Relaxed structures from a DFT study of the reaction CH4* → CH3* + H* on Al/Ni-terminated NiAl(110) precovered with 8.5 CH3 per nm²

They can include metastable forms and reference structures, such as a clean host or a free molecule. Learned potentials proposed many of the starting structures, and made any amorphous part.

A slab (Al32C8H24Ni32), relaxed in rev-vdW-DF2 with the first 32 atoms held:
96
Lattice="9.9787 0 0 -3.3262 9.408 0 0 0 25" pbc="T T F"
Ni 0 0 6
Al 2.495 0 6
Ni 4.989 0 6
Al 7.484 0 6
Al -0.832 2.352 6
Ni 1.663 2.352 6
Al 4.158 2.352 6
Ni 6.652 2.352 6
Ni -1.663 4.704 6
Al 0.832 4.704 6
Ni 3.326 4.704 6
Al 5.821 4.704 6
Al -2.495 7.056 6
Ni 0 7.056 6
Al 2.495 7.056 6
Ni 4.989 7.056 6
Al 0.832 1.176 8.037
Ni 3.326 1.176 8.037
Al 5.821 1.176 8.037
Ni 8.316 1.176 8.037
Ni 0 3.528 8.037
Al 2.495 3.528 8.037
Ni 4.989 3.528 8.037
Al 7.484 3.528 8.037
Al -0.832 5.88 8.037
Ni 1.663 5.88 8.037
Al 4.158 5.88 8.037
Ni 6.653 5.88 8.037
Ni -1.663 8.232 8.037
Al 0.832 8.232 8.037
Ni 3.326 8.232 8.037
Al 5.821 8.232 8.037
Al 4.17 2.343 9.964
Al 0.843 4.696 9.963
Al -2.483 7.047 9.964
Al 4.169 9.399 9.964
Ni 0.032 0.013 10.097
Al -0.819 2.342 10.106
Ni 1.66 2.317 10.097
Ni 6.684 2.366 10.097
Ni 3.356 4.718 10.096
Al 5.833 4.695 10.105
Ni 8.312 4.668 10.096
Al 2.507 7.047 10.105
Ni 4.987 7.021 10.096
Ni 0.03 7.071 10.095
Al -0.819 9.399 10.106
Ni 1.659 9.374 10.096
Ni 8.219 1.106 11.942
Ni 3.358 1.286 11.941
Ni 4.894 3.463 11.94
Ni 0.035 3.642 11.94
Ni 1.571 5.813 11.941
Ni 6.684 5.99 11.941
Ni -1.757 8.163 11.942
Ni 3.357 8.341 11.942
Al 5.786 1.2 12.009
Al 2.458 3.551 12.007
Al -0.865 5.903 12.008
Al 5.787 8.255 12.009
Al 0.832 1.174 12.307
Al 7.487 3.525 12.307
Al 4.159 5.878 12.309
Al 0.837 8.229 12.31
C 4.638 2.009 13.651
C 1.317 4.354 13.656
C -2.007 6.712 13.655
C 4.642 9.062 13.655
H 8.03 0.701 14.017
H 3.669 1.6 14.008
H 4.698 3.058 14.007
H 0.354 3.949 14.026
H 1.391 5.403 14.012
H 7.005 6.301 14.012
H -1.944 7.758 14.017
H 3.673 8.654 14.007
H 5.408 1.467 14.238
H 2.093 3.81 14.233
H -1.237 6.164 14.236
H 5.409 8.513 14.239
C 0.814 1.185 14.357
C 7.469 3.537 14.357
C 4.143 5.888 14.36
C 0.816 8.24 14.36
H -0.026 1.782 14.746
H 6.625 4.128 14.746
H -0.024 8.837 14.749
H 0.715 0.168 14.769
H 1.74 1.607 14.777
H 7.379 2.522 14.774
H 8.393 3.969 14.773
H 4.042 4.872 14.772
H 5.073 6.307 14.777
H 3.306 6.488 14.752
H 0.719 7.225 14.776
H 1.743 8.665 14.778
